Relaxed structures from a DFT study of an O vacancy near the interface of amorphous HfO2 on amorphous InGaZn4O7

They can include metastable forms and reference structures, such as a clean host or a free molecule. Learned potentials proposed many of the starting structures, and made any amorphous part.

A periodic cell (Ga11Hf40In11O156Zn44, charge +2), relaxed in HSE06:
262
Lattice="11 0 0 0 11 0 0 0 26.5684" pbc="T T T"
O 4.415 8.598 0.101
O 10.954 7.112 0.54
O 2.961 6.47 0.629
In 1.486 2.525 0.843
O 6.78 8.972 0.918
O 9.725 9.496 0.887
Zn 0.162 10.799 1.044
Zn 7.332 7.102 1.095
O 6.158 5.548 1.306
Zn 5.888 1.794 1.446
Zn 2.869 8.377 1.382
O 1.879 9.978 1.433
O 1.296 4.484 1.462
O 5.158 10.977 1.503
In 7.99 10.515 1.558
O 10.864 1.595 2.01
Zn 4.407 6.02 1.962
Zn 3.319 0.071 2.168
Zn 10.166 7.911 2.18
O 7.814 1.438 2.256
O 2.619 1.872 2.475
Zn 5.534 9.174 2.487
O 5.378 3.235 2.605
Ga 9.293 2.369 2.741
O 8.872 4.127 2.682
Zn 6.896 4.372 2.697
O 8.421 7.235 2.779
O 4.23 7.828 2.85
Zn 1.462 5.185 3.214
O 3.441 5.448 3.623
O 7.032 9.97 3.584
Zn 0.97 1.852 3.712
In 3.715 3.218 3.745
O 0.092 6.512 3.674
O 10.225 9.175 3.95
O 3.962 10.577 4.032
In 9.024 5.693 4.12
O 1.707 3.535 4.438
Zn 8.173 8.63 4.364
Zn 5.755 0.191 4.456
O 9.925 1.889 4.488
Ga 3.628 7.107 4.544
O 7.063 4.885 4.627
O 2.167 8.36 4.617
Zn 10.067 10.957 4.707
Ga 0.378 7.953 4.794
O 1.253 0.32 5.096
O 4.994 2.073 5.061
Ga 2.703 10.049 5.189
Zn 6.327 3.379 5.491
O 8.229 7.199 5.668
O 4.986 7.401 5.751
Zn 0.994 4.667 5.917
O 9.989 4.951 5.871
Zn 9.515 3.049 6.085
Zn 6.482 6.161 6.059
O 8.853 10.519 6.15
O 2.27 6.074 6.309
O 5.95 10.849 6.469
Ga 1.162 1.342 6.65
O 0.029 7.952 6.597
Zn 4.638 1.345 6.801
O 7.713 2.454 6.791
O 0.402 2.965 6.936
O 5.327 4.524 6.906
Zn 5.254 8.968 6.879
O 3.229 9.539 6.929
Ga 7.616 0.546 7.002
In 9.403 6.56 7.311
Zn 10.087 9.572 7.308
O 2.824 1.162 7.436
Zn 3.697 5.384 7.419
Zn 1.937 7.66 7.561
O 0.17 0.214 7.73
O 7.57 5.581 8.039
In 6.563 3.705 8.432
O 6.193 8.38 8.543
Ga 2.585 10.475 8.502
O 5.186 2.079 8.564
Zn 0.562 3.897 8.708
O 10.623 5.599 8.736
O 9.263 8.419 8.711
O 7.62 0.298 8.823
O 3.48 6.913 8.777
O 2.512 4.177 8.972
O 1.479 9.046 8.951
Zn 3.262 2.405 9.176
Ga 0.168 0.932 9.426
Zn 5.675 0.546 9.614
In 6.681 6.544 9.655
Zn 4.464 8.352 9.735
O 4.104 10.293 9.726
O 1.973 0.844 9.828
O 10.578 2.592 9.788
In 7.617 9.397 9.877
O 5.303 5.003 10.115
In 10.784 8.9 10.165
O 7.302 3.165 10.444
In 3.24 5.597 10.392
O 10.085 10.858 10.385
Zn 8.149 1.384 10.508
Ga 10.227 5.923 10.465
O 8.386 6.128 10.9
O 3.949 2.204 11.111
O 0.419 7.173 11.09
O 6.11 8.12 11.07
O 6.768 0.017 11.165
Zn 5.511 3.427 11.365
In 3.203 0.168 11.507
O 8.904 8.873 11.488
O 3.675 7.387 11.598
Zn 10.693 2.614 11.738
Zn 8.4 4.287 11.651
O 10.44 4.562 11.704
Zn 1.937 8.073 12.099
O 1.628 9.958 12.056
Zn 2.554 2.901 12.227
O 2.387 4.837 12.182
Zn 9.444 10.606 12.239
O 9.068 1.579 12.32
Zn 8.306 7.381 12.553
Ga 5.164 7.744 12.642
O 1.033 1.873 12.9
Zn 6.338 10.911 13.038
Zn 0.515 5.522 13.079
O 5.192 4.007 13.217
O 4.38 0.301 13.262
O 6.573 6.895 13.47
O 8.275 4.11 13.582
O 1.425 7.188 13.729
Zn 3.523 4.886 13.803
Zn 1.021 10.808 13.752
O 6.668 1.698 13.923
Ga 8.393 2.298 13.94
O 9.58 6.638 13.888
O 10.19 9.946 13.881
Zn 6.571 4.991 14.082
O 3.033 2.874 14.244
O 7.167 9.589 14.238
Zn 10.733 8.112 14.354
O 4.516 8.254 14.375
O 0 4.264 14.628
Hf 4.925 2.251 14.734
Zn 4.114 10.226 14.897
Hf 1.153 2.638 14.959
O 2.222 9.71 14.96
O 9.422 1.518 15.236
Hf 9.337 5.226 15.371
Hf 2.532 7.68 15.406
Hf 8.758 10.303 15.387
O 1.01 0.808 15.546
O 3.091 5.715 15.452
Hf 6.572 7.833 15.511
O 7.34 5.883 15.677
O 5.138 3.767 16.011
O 4.748 0.746 16.069
O 0.662 7.823 16.144
O 8.46 8.343 16.115
O 8.233 3.719 16.222
O 7.552 0.468 16.517
O 10.301 9.918 16.585
O 1.896 3.283 16.724
O 5.775 9.158 16.846
O 5.381 6.62 16.93
Hf 1.341 10.272 16.902
O 9.839 6.005 17.148
Hf 3.389 4.639 17.204
O 2.932 8.758 17.159
Hf 8.765 2.043 17.271
Hf 6.663 4.706 17.407
Hf 10.15 7.999 17.517
Hf 5.885 0.105 17.688
O 1.997 0.715 18.042
O 10.28 3.487 18.06
Hf 4.506 7.932 18.165
O 10.225 0.987 18.264
O 7.283 2.898 18.35
O 3.006 6.262 18.321
Hf 0.94 2.305 18.501
O 4.925 4.272 18.486
O 0.386 9.367 18.64
O 7.705 5.815 18.74
O 8.764 8.675 18.896
O 7.563 0.359 18.968
O 4.829 9.869 18.956
O 2.362 3.832 19.12
O 5.11 1.486 19.18
Hf 9.59 5.101 19.202
O 0.289 6.842 19.286
Hf 9.389 10.605 19.589
O 5.658 7.427 19.815
Hf 4.212 3.224 20.094
Hf 1.845 5.677 20.103
Hf 7.688 7.698 20.305
Hf 7.25 2.01 20.362
O 8.696 3.643 20.391
Hf 1.106 8.785 20.4
O 0.691 1.997 20.488
Hf 4.387 10.969 20.544
O 2.756 7.556 20.641
O 2.429 10.316 20.555
O 10.998 4.662 20.704
O 9.037 1.142 20.833
O 9.013 6.402 20.922
O 10.909 10.349 21.049
O 5.911 3.432 21.09
O 3.372 1.665 21.171
O 3.541 4.937 21.182
O 8.388 9.518 21.259
O 6.191 0.51 21.398
Hf 10.087 2.748 21.557
Hf 4.717 7.397 21.669
Hf 1.617 0.718 21.855
O 4.729 9.454 21.882
O 10.983 7.982 22.051
O 6.732 8.004 22.15
O 1.408 5.925 22.309
Hf 10.216 5.91 22.495
O 7.819 2.523 22.633
O 5.763 5.893 22.601
Hf 6.602 10.053 22.727
O 10.866 1.161 22.923
O 1.718 3.215 22.932
Hf 9.915 9.86 22.853
Hf 6.545 4.079 22.975
O 1.637 9.721 22.999
Hf 2.933 4.644 23.138
O 10.303 3.957 23.18
O 3.588 7.284 23.349
O 8.282 5.494 23.434
Hf 1.561 7.699 23.458
O 8.306 10.885 23.534
O 4.623 3.485 23.619
O 2.386 0.98 23.785
O 8.868 8.261 23.765
Hf 7.128 7.088 24.092
O 5.747 0.587 24.203
Hf 0.547 2.454 24.497
O 10.966 6.725 24.464
O 6.079 8.894 24.488
Hf 7.761 1.499 24.637
O 10.795 9.68 24.743
O 2.454 5.683 24.833
Hf 4.079 1.882 24.855
O 7.197 3.57 24.95
Zn 9.151 4.127 24.889
Hf 1.862 10.427 25.011
O 9.553 2.094 25.076
O 5.617 6.103 25.221
O 2.163 8.405 25.27
Hf 3.926 7.142 25.451
O 2.414 2.913 25.577
Hf 9.864 8.106 25.645
O 3.689 0.024 25.744
O 0.001 4.102 25.722
O 8.195 7.026 25.902
O 0.835 0.892 26.041
Hf 5.574 10.176 26.059
O 7.307 0.36 26.28
Zn 5.924 4.396 26.254
O 5.138 2.592 26.367
Hf 1.099 5.642 26.393

A periodic cell (Ga11Hf40In11O156Zn44, charge +2), relaxed in HSE06:
262
Lattice="11 0 0 0 11 0 0 0 26.5684" pbc="T T T"
O 4.428 8.618 0.068
O 10.961 7.127 0.542
O 2.974 6.484 0.61
In 1.491 2.547 0.842
O 6.794 8.994 0.897
O 9.733 9.512 0.888
Zn 0.165 10.819 1.039
Zn 7.335 7.121 1.092
O 6.167 5.562 1.304
Zn 2.875 8.401 1.329
Zn 5.888 1.821 1.438
O 1.887 9.999 1.418
O 5.166 0.001 1.488
O 1.316 4.508 1.463
In 8 10.54 1.544
Zn 4.404 6.016 1.938
O 10.866 1.616 2.003
Zn 3.327 0.091 2.154
Zn 10.173 7.923 2.184
O 7.81 1.46 2.251
O 2.619 1.887 2.478
Zn 5.554 9.213 2.462
O 5.362 3.261 2.598
Ga 9.293 2.382 2.74
O 8.867 4.139 2.693
Zn 6.891 4.386 2.704
O 8.424 7.249 2.781
O 4.258 7.855 2.792
Zn 1.469 5.203 3.221
O 3.446 5.491 3.635
O 7.054 9.988 3.575
Zn 0.97 1.865 3.71
O 0.094 6.512 3.682
In 3.713 3.236 3.753
O 10.249 9.172 3.95
O 3.983 10.566 4.006
In 9.013 5.705 4.128
Zn 5.769 0.217 4.431
O 1.708 3.552 4.443
Zn 8.18 8.636 4.364
O 9.931 1.887 4.481
Ga 3.704 7.179 4.471
O 7.047 4.893 4.634
O 2.195 8.348 4.642
Zn 10.087 10.953 4.705
Ga 0.396 7.947 4.8
O 1.272 0.327 5.092
O 4.988 2.078 5.058
Ga 2.726 10.057 5.179
Zn 6.319 3.386 5.506
O 8.217 7.207 5.677
O 5.014 7.435 5.724
Zn 0.953 4.646 5.933
O 9.96 4.947 5.876
Zn 9.499 3.045 6.077
Zn 6.473 6.16 6.081
O 8.896 10.526 6.167
O 5.993 10.865 6.439
O 2.191 6.004 6.473
Ga 1.167 1.345 6.649
O 0.01 7.929 6.591
Zn 4.642 1.323 6.796
O 7.711 2.462 6.784
Zn 5.31 9.008 6.823
O 0.37 2.945 6.942
O 5.315 4.534 6.92
O 3.314 9.616 6.902
Ga 7.648 0.562 6.994
In 9.387 6.556 7.324
Zn 10.121 9.559 7.329
O 2.824 1.199 7.445
Zn 3.649 5.286 7.483
O 0.228 0.181 7.743
Zn 1.834 7.529 7.658
O 7.553 5.587 8.063
In 6.545 3.706 8.454
O 6.267 8.376 8.517
Ga 2.58 10.463 8.456
O 5.209 2.051 8.552
Zn 0.566 3.877 8.716
O 10.619 5.579 8.742
O 9.335 8.407 8.744
O 7.664 0.304 8.812
O 3.472 6.882 8.913
O 1.5 9.007 8.912
O 2.53 4.128 8.965
Zn 3.281 2.356 9.192
Ga 0.176 0.903 9.438
Zn 5.697 0.538 9.627
Zn 4.508 8.378 9.559
In 6.649 6.527 9.696
O 4.118 10.281 9.664
O 1.979 0.783 9.838
O 10.602 2.562 9.802
In 7.691 9.393 9.825
O 5.31 4.933 10.103
In 10.878 8.892 10.239
In 3.244 5.486 10.45
O 10.105 10.82 10.405
Zn 8.165 1.374 10.507
O 7.301 3.137 10.455
Ga 10.206 5.896 10.47
O 8.36 6.125 10.914
O 5.86 8.08 11.044
O 3.988 2.126 11.102
O 0.438 7.112 11.101
O 6.806 10.963 11.142
Zn 5.522 3.372 11.399
In 3.2 0.056 11.467
O 8.873 8.841 11.492
Zn 8.368 4.269 11.667
O 10.368 4.521 11.702
Zn 10.712 2.586 11.759
O 1.635 9.772 11.971
O 2.213 4.639 12.12
O 3.647 6.827 12.133
Zn 1.988 7.906 12.164
Zn 9.385 10.577 12.249
O 9.064 1.556 12.325
Zn 2.602 2.76 12.27
Zn 8.344 7.357 12.585
Ga 5.16 7.69 12.711
O 1.031 1.737 12.893
Zn 6.324 10.875 13.017
Zn 0.457 5.449 13.095
O 4.367 0.155 13.184
O 5.138 4.04 13.213
O 6.624 6.908 13.487
O 8.229 4.089 13.598
Zn 3.483 5.123 13.57
Zn 1.016 10.755 13.694
O 1.369 7.109 13.797
O 6.617 1.698 13.854
Ga 8.358 2.272 13.935
O 9.594 6.592 13.903
O 10.19 9.915 13.873
Zn 6.537 4.996 14.095
O 3.041 2.779 14.239
O 7.184 9.595 14.241
Zn 10.722 8.085 14.396
O 4.55 8.259 14.444
O 10.963 4.18 14.622
Hf 4.923 2.3 14.748
Hf 1.172 2.592 14.949
O 2.197 9.673 14.909
Zn 4.09 10.223 14.885
O 9.384 1.488 15.232
Hf 9.324 5.18 15.38
O 3.116 5.691 15.384
Hf 2.541 7.656 15.424
Hf 8.764 10.312 15.386
O 0.991 0.779 15.55
Hf 6.585 7.835 15.53
O 7.338 5.875 15.69
O 4.743 0.739 16.041
O 5.164 3.777 16.027
O 8.478 8.333 16.11
O 8.208 3.695 16.237
O 0.681 7.85 16.19
O 7.525 0.471 16.503
O 10.288 9.918 16.603
O 1.904 3.272 16.708
O 5.38 6.627 16.936
O 5.817 9.154 16.889
Hf 1.332 10.254 16.887
O 9.841 5.993 17.133
O 2.961 8.791 17.132
Hf 3.393 4.647 17.154
Hf 8.736 2.026 17.297
Hf 6.666 4.728 17.427
Hf 10.144 7.991 17.526
Hf 5.873 0.112 17.675
O 1.99 0.699 18.036
O 10.275 3.485 18.069
Hf 4.509 7.947 18.165
O 10.228 0.99 18.262
O 2.977 6.275 18.254
O 7.291 2.944 18.387
Hf 0.946 2.301 18.482
O 4.913 4.303 18.475
O 0.39 9.362 18.65
O 7.72 5.856 18.752
O 7.585 0.418 18.942
O 8.762 8.698 18.897
O 4.82 9.885 18.958
O 2.361 3.841 19.1
O 5.101 1.502 19.164
Hf 9.605 5.109 19.198
O 0.264 6.822 19.263
Hf 9.395 10.622 19.591
O 5.659 7.433 19.808
Hf 4.211 3.239 20.074
Hf 1.848 5.687 20.067
Hf 7.692 7.695 20.289
Hf 7.262 2.041 20.379
O 8.706 3.674 20.421
Hf 1.12 8.81 20.405
O 0.709 2.005 20.476
Hf 4.395 10.992 20.541
O 2.773 7.566 20.587
O 2.438 10.332 20.566
O 0.015 4.668 20.698
O 9.051 1.168 20.833
O 9.027 6.42 20.922
O 10.915 10.369 21.049
O 5.904 3.458 21.083
O 3.381 1.685 21.172
O 3.529 4.947 21.164
O 8.388 9.54 21.259
O 6.204 0.522 21.382
Hf 10.12 2.768 21.545
Hf 4.719 7.419 21.659
Hf 1.627 0.739 21.858
O 4.743 9.471 21.874
O 6.742 8.009 22.135
O 10.989 8.004 22.05
O 1.411 5.953 22.296
Hf 10.22 5.923 22.488
O 7.786 2.528 22.634
O 5.748 5.913 22.597
Hf 6.626 10.057 22.702
O 10.872 1.178 22.921
O 1.708 3.224 22.917
Hf 9.924 9.88 22.852
Hf 6.535 4.101 22.972
O 1.643 9.737 23.003
Hf 2.922 4.656 23.117
O 10.302 3.972 23.177
O 3.583 7.323 23.337
O 8.279 5.51 23.425
Hf 1.554 7.715 23.466
O 8.313 10.903 23.531
O 4.614 3.506 23.614
O 2.391 0.999 23.787
O 8.873 8.281 23.764
Hf 7.137 7.106 24.086
O 5.747 0.61 24.201
Hf 0.543 2.47 24.497
O 10.963 6.737 24.465
O 6.095 8.916 24.468
Hf 7.759 1.521 24.621
O 10.8 9.694 24.743
O 2.451 5.706 24.812
Hf 4.081 1.903 24.851
O 7.197 3.591 24.945
Zn 9.15 4.147 24.886
Hf 1.867 10.444 25.013
O 9.552 2.115 25.069
O 5.626 6.121 25.214
O 2.159 8.419 25.279
Hf 3.934 7.157 25.428
O 2.411 2.937 25.572
Hf 9.867 8.122 25.647
O 3.693 0.045 25.743
O 0 4.12 25.725
O 8.201 7.038 25.899
O 0.837 0.912 26.038
Hf 5.585 10.201 26.035
O 7.313 0.384 26.271
Zn 5.933 4.416 26.25
O 5.136 2.619 26.365
Hf 1.105 5.658 26.387

A periodic cell (Ga11Hf40In11O156Zn44), relaxed in HSE06:
262
Lattice="11 0 0 0 11 0 0 0 26.5684" pbc="T T T"
O 4.409 8.628 0.067
O 10.951 7.123 0.54
O 2.961 6.486 0.616
In 1.472 2.535 0.853
O 6.783 8.984 0.886
O 9.721 9.503 0.887
Zn 0.15 10.811 1.041
Zn 7.334 7.111 1.091
O 6.164 5.55 1.305
Zn 2.867 8.397 1.346
Zn 5.884 1.813 1.428
O 1.877 9.996 1.407
O 1.302 4.501 1.458
O 5.16 10.994 1.483
In 7.988 10.525 1.551
Zn 4.401 6.006 1.933
O 10.857 1.601 2.011
Zn 3.319 0.084 2.15
Zn 10.167 7.912 2.188
O 7.801 1.447 2.261
O 2.61 1.875 2.482
Zn 5.548 9.197 2.46
O 5.355 3.25 2.588
O 8.869 4.122 2.685
Zn 6.887 4.371 2.708
Ga 9.287 2.364 2.758
O 8.418 7.235 2.774
O 4.25 7.842 2.78
Zn 1.461 5.192 3.22
O 3.442 5.473 3.618
O 7.053 9.967 3.563
Zn 0.964 1.85 3.732
O 0.089 6.506 3.667
In 3.713 3.223 3.758
O 10.252 9.162 3.94
O 3.974 10.557 3.991
In 9.013 5.69 4.13
Zn 5.764 0.213 4.419
O 1.707 3.547 4.426
Zn 8.187 8.633 4.386
O 9.934 1.865 4.488
Ga 3.696 7.154 4.47
O 7.055 4.866 4.628
O 2.189 8.334 4.596
Zn 10.104 10.93 4.747
Ga 0.395 7.935 4.798
O 1.267 0.309 5.107
O 4.979 2.071 5.06
Ga 2.723 10.034 5.173
Zn 6.33 3.362 5.523
O 8.246 7.179 5.662
O 5.044 7.423 5.66
Zn 0.975 4.634 5.939
O 9.987 4.927 5.858
Zn 9.523 3.028 6.103
Zn 6.488 6.146 6.089
O 8.913 10.466 6.188
O 6.009 10.854 6.39
O 2.228 5.988 6.457
O 0.028 7.916 6.587
Ga 1.178 1.31 6.69
Zn 4.651 1.287 6.807
O 7.738 2.415 6.771
Zn 5.323 8.997 6.78
O 0.404 2.934 6.928
O 5.347 4.53 6.909
O 3.313 9.565 6.869
Ga 7.656 0.51 7.009
In 9.43 6.547 7.324
Zn 10.161 9.548 7.407
O 2.836 1.15 7.463
Zn 3.662 5.23 7.511
Zn 1.854 7.496 7.684
O 0.208 0.199 7.786
O 7.633 5.501 8.007
O 6.337 8.289 8.344
In 6.568 3.653 8.446
O 5.248 2.018 8.522
Ga 2.651 10.409 8.486
Zn 0.657 3.859 8.716
O 10.673 5.543 8.721
O 7.658 0.241 8.819
O 9.371 8.363 8.778
O 3.486 6.819 8.911
O 1.489 8.993 8.897
O 2.617 4.062 8.954
Zn 3.315 2.257 9.285
Zn 4.619 8.295 9.434
Ga 0.322 0.857 9.519
O 4.25 10.198 9.509
In 6.742 6.45 9.62
Zn 5.672 0.588 9.745
O 10.779 2.542 9.828
In 7.653 9.329 9.817
O 2.107 0.651 9.926
O 5.385 4.875 10.055
In 10.915 8.914 10.334
O 7.388 3.099 10.418
O 10.102 10.863 10.412
Zn 8.244 1.322 10.467
In 3.323 5.414 10.473
Ga 10.257 5.883 10.451
O 8.42 6.1 10.894
O 6.043 8.001 10.863
O 4.166 2.053 11.086
O 0.496 7.069 11.074
O 6.846 10.972 11.194
Zn 5.601 3.346 11.393
O 8.899 8.855 11.489
Zn 8.433 4.242 11.632
In 3.482 10.467 11.627
O 10.422 4.516 11.701
Zn 10.801 2.593 11.772
O 1.484 9.682 11.956
O 2.285 4.504 12.103
O 3.711 6.757 12.146
Zn 2.043 7.832 12.131
Zn 9.34 10.608 12.243
O 9.106 1.617 12.318
Zn 2.761 2.547 12.294
Zn 8.234 7.386 12.534
Ga 5.034 8.056 12.537
O 1.064 1.746 12.958
Zn 0.585 5.398 13.044
Zn 6.23 10.944 13.038
O 5.19 4.023 13.205
O 4.307 0.508 13.429
O 6.461 7.108 13.416
O 8.226 4.165 13.571
Zn 3.528 5.105 13.566
Zn 0.996 10.805 13.642
O 1.351 7.105 13.787
O 6.663 1.727 13.9
Ga 8.373 2.345 13.898
O 9.502 6.694 13.883
O 10.148 9.988 13.886
Zn 6.514 5.158 13.952
O 3.041 2.914 14.287
Zn 10.712 8.135 14.3
O 7.09 9.68 14.289
O 10.955 4.25 14.619
O 4.455 8.322 14.637
Hf 4.918 2.285 14.732
O 2.145 9.762 14.907
Hf 1.173 2.66 14.953
Zn 4.064 10.294 14.964
O 9.358 1.569 15.23
Hf 9.294 5.273 15.316
O 3.097 5.739 15.391
Hf 2.536 7.709 15.396
Hf 8.703 10.375 15.376
Hf 6.492 7.895 15.48
O 0.95 0.876 15.619
O 7.278 5.942 15.604
O 5.127 3.815 16.047
O 4.742 0.809 16.145
O 0.624 7.983 16.148
O 8.423 8.4 16.096
O 8.201 3.8 16.24
O 7.531 0.526 16.56
O 10.205 10.024 16.629
O 1.894 3.317 16.744
O 5.806 9.171 16.942
Hf 1.266 10.286 16.862
O 5.368 6.625 16.971
Hf 3.402 4.668 17.125
O 9.814 6.06 17.104
Hf 8.749 2.112 17.244
O 2.9 8.795 17.155
Hf 6.624 4.764 17.373
Hf 10.056 8.064 17.445
Hf 5.868 0.121 17.71
O 1.945 0.695 18.072
O 10.282 3.544 18.05
Hf 4.472 7.969 18.162
O 10.172 1.061 18.299
O 7.262 2.92 18.348
O 2.97 6.269 18.286
Hf 0.935 2.316 18.481
O 4.905 4.313 18.495
O 0.305 9.396 18.643
O 7.702 5.869 18.743
O 8.727 8.699 18.902
O 7.519 0.342 19.019
O 4.762 9.899 18.98
O 5.101 1.514 19.217
O 2.343 3.83 19.153
Hf 9.586 5.134 19.177
O 0.288 6.851 19.313
Hf 9.371 10.63 19.571
O 5.63 7.44 19.81
Hf 4.199 3.251 20.072
Hf 1.85 5.695 20.062
Hf 7.23 2.026 20.345
Hf 7.664 7.685 20.271
O 8.68 3.665 20.38
Hf 1.071 8.788 20.366
O 0.669 2.015 20.489
O 2.752 7.581 20.604
O 2.407 10.318 20.575
Hf 4.365 10.992 20.566
O 10.975 4.683 20.71
O 9.013 1.154 20.844
O 9.004 6.42 20.918
O 10.891 10.361 21.047
O 5.897 3.45 21.096
O 3.343 1.686 21.178
O 3.551 4.989 21.173
O 8.368 9.532 21.277
O 6.173 0.531 21.421
Hf 10.063 2.763 21.54
Hf 4.697 7.408 21.653
Hf 1.593 0.732 21.84
O 4.727 9.46 21.889
O 6.723 7.993 22.13
O 10.966 8.005 22.05
O 1.402 5.958 22.299
Hf 10.225 5.91 22.456
O 7.813 2.543 22.642
O 5.734 5.908 22.622
Hf 6.625 10.043 22.689
Hf 9.902 9.879 22.844
O 10.852 1.181 22.925
O 1.724 3.26 22.952
Hf 6.533 4.094 22.965
O 1.62 9.745 23.017
Hf 2.941 4.687 23.12
O 10.297 3.965 23.174
O 3.564 7.305 23.341
O 8.271 5.507 23.416
Hf 1.537 7.725 23.454
O 8.297 10.903 23.539
O 4.614 3.506 23.623
O 2.36 1.008 23.786
O 8.847 8.285 23.773
Hf 7.122 7.098 24.081
O 5.734 0.618 24.222
Hf 0.54 2.477 24.488
O 10.957 6.74 24.461
O 6.084 8.914 24.467
Hf 7.752 1.521 24.625
O 10.778 9.691 24.746
Hf 4.061 1.904 24.848
O 2.452 5.694 24.831
O 7.186 3.592 24.948
Zn 9.141 4.151 24.872
Hf 1.845 10.447 25.013
O 9.541 2.119 25.076
O 5.609 6.13 25.229
O 2.145 8.419 25.273
Hf 3.916 7.163 25.434
O 2.397 2.923 25.595
Hf 9.854 8.113 25.64
O 3.676 0.043 25.737
O 10.987 4.124 25.72
O 8.193 7.017 25.895
O 0.814 0.908 26.04
Hf 5.574 10.204 26.028
Zn 5.92 4.414 26.247
O 7.305 0.386 26.28
O 5.12 2.617 26.364
Hf 1.093 5.654 26.386
